Relaxed structures: Re(0001) on MoC(10−10) (tungsten carbide structure)

The metal film is strained to fit the substrate, and the learned potential PET-MAD placed it. DFT then relaxed the substrate's upper half and the film's two nearest planes, with the rest of the film rigid.

The substrate's slab alone (40 C and 40 Mo atoms), relaxed in r2SCAN+rVV10:
80
Lattice="-5.8119 5.6298 0 -8.7179 -5.6298 0 0 0 27.7539" pbc="T T F"
C -11.619 -2.814 5.5
C -8.713 -2.814 5.5
C -5.808 -2.814 5.5
C -14.525 0.001 5.5
C -11.619 0.001 5.5
C -8.713 0.001 5.5
C -5.807 0.001 5.5
C -2.901 0.001 5.5
C -8.713 2.816 5.5
C -5.807 2.816 5.5
Mo -10.166 -4.221 5.885
Mo -7.26 -4.221 5.885
Mo -13.072 -1.406 5.885
Mo -10.166 -1.406 5.885
Mo -7.26 -1.406 5.885
Mo -4.354 -1.406 5.885
Mo -10.166 1.409 5.885
Mo -7.26 1.409 5.885
Mo -4.354 1.409 5.885
Mo -7.26 4.223 5.885
Mo -8.718 -2.815 8.004
Mo -5.812 -2.815 8.004
Mo -11.624 0 8.004
Mo -8.718 0 8.004
Mo -5.812 0 8.004
Mo -2.906 0 8.004
Mo 0 0 8.004
Mo -8.718 2.814 8.004
Mo -5.812 2.814 8.004
Mo -2.906 2.814 8.004
C -7.265 -4.222 8.832
C -10.171 -1.407 8.832
C -7.265 -1.407 8.832
C -4.359 -1.407 8.832
C -10.171 1.407 8.832
C -7.265 1.407 8.832
C -4.359 1.407 8.832
C -1.453 1.407 8.832
C -7.265 4.222 8.832
C -4.359 4.222 8.832
Mo -10.171 -2.816 10.523
Mo -7.265 -2.816 10.523
Mo -4.359 -2.816 10.523
Mo -13.077 -0.001 10.523
Mo -10.171 -0.001 10.523
Mo -7.265 -0.001 10.523
Mo -4.359 -0.001 10.523
Mo -1.453 -0.001 10.523
Mo -7.265 2.814 10.523
Mo -4.359 2.814 10.523
C -8.718 -4.223 11.348
C -11.624 -1.408 11.348
C -8.718 -1.408 11.348
C -5.812 -1.408 11.348
C -2.906 -1.408 11.348
C -11.624 1.406 11.348
C -8.718 1.407 11.348
C -5.812 1.406 11.348
C -2.906 1.407 11.348
C -5.812 4.221 11.348
Mo -8.718 -2.816 13.057
Mo -5.812 -2.817 13.057
Mo -11.624 -0.002 13.057
Mo -8.718 -0.002 13.057
Mo -5.812 -0.002 13.057
Mo -2.906 -0.002 13.057
Mo -8.718 2.813 13.057
Mo -5.812 2.813 13.057
Mo -2.906 2.813 13.057
Mo -5.812 5.628 13.057
C -7.265 -4.224 13.652
C -10.171 -1.409 13.652
C -7.266 -1.409 13.652
C -4.36 -1.409 13.652
C -10.171 1.406 13.652
C -7.266 1.406 13.652
C -4.36 1.406 13.652
C -1.454 1.406 13.652
C -7.266 4.221 13.652
C -4.36 4.221 13.652

The strained film alone (48 Re atoms), relaxed in r2SCAN+rVV10:
48
Lattice="-5.8119 5.6298 0 -8.7179 -5.6298 0 0 0 27.7539" pbc="T T F"
Re -8.026 -5.144 16.059
Re -9.963 -3.267 16.059
Re -7.299 -2.329 16.059
Re -11.9 -1.391 16.059
Re -4.636 -1.391 16.059
Re -9.237 -0.452 16.059
Re -1.972 -0.452 16.059
Re -6.573 0.486 16.059
Re -11.174 1.424 16.059
Re -3.909 1.424 16.059
Re -8.51 2.363 16.059
Re -5.846 3.301 16.059
Re -8.4 -3.56 18.124
Re -5.737 -2.621 18.124
Re -10.338 -1.683 18.124
Re -3.073 -1.683 18.124
Re -7.674 -0.745 18.124
Re -12.275 0.194 18.125
Re -5.01 0.194 18.125
Re -9.611 1.132 18.124
Re -2.346 1.132 18.125
Re -6.948 2.07 18.124
Re -4.284 3.008 18.124
Re -6.221 4.885 18.125
Re -8.075 -5.118 20.373
Re -10.012 -3.241 20.373
Re -7.349 -2.303 20.373
Re -11.95 -1.365 20.373
Re -4.685 -1.365 20.373
Re -9.286 -0.427 20.373
Re -2.021 -0.427 20.373
Re -6.622 0.512 20.373
Re -11.223 1.45 20.373
Re -3.958 1.45 20.373
Re -8.559 2.388 20.373
Re -5.896 3.327 20.373
Re -8.479 -3.554 22.598
Re -5.815 -2.616 22.598
Re -10.416 -1.678 22.598
Re -3.151 -1.678 22.598
Re -7.752 -0.739 22.598
Re -12.353 0.199 22.598
Re -5.088 0.199 22.598
Re -9.689 1.137 22.598
Re -2.425 1.137 22.598
Re -7.026 2.076 22.598
Re -4.362 3.014 22.598
Re -6.299 4.89 22.598
